Relaxed surfaces of CHf2S2 (P-3m1)

Miller indices refer to the conventional cell with roughly a = 3.4 Å, c = 8.7 Å. A slab's termination, or an adsorbate's site, needn't be the most stable one. Unless it was free, the lattice is the bulk crystal's, which may come from another functional.

A (0001) slab with Cl added as an adsorbate (C4ClHf8S8), relaxed in r2SCAN with the first 12 atoms held:
21
Lattice="6.8824 0 0 -3.4412 5.9603 0 0 0 20.7017" pbc="T T F"
S 0 1.987 6.25
S 3.441 1.987 6.25
S -1.721 4.967 6.25
S 1.721 4.967 6.25
Hf 1.721 0.993 7.777
Hf 5.162 0.993 7.777
Hf 0 3.974 7.777
Hf 3.441 3.974 7.777
C 0 0 9.101
C 3.441 0 9.101
C -1.721 2.98 9.101
C 1.721 2.98 9.101
Hf -0.045 2.013 10.374
Hf 3.487 2.013 10.374
Hf -1.72 4.914 10.374
Hf 1.721 4.967 10.4
S 1.721 0.993 11.896
S 5.162 1 11.948
S -0.006 3.97 11.948
S 3.449 3.969 11.948
Cl 1.722 0.992 13.921
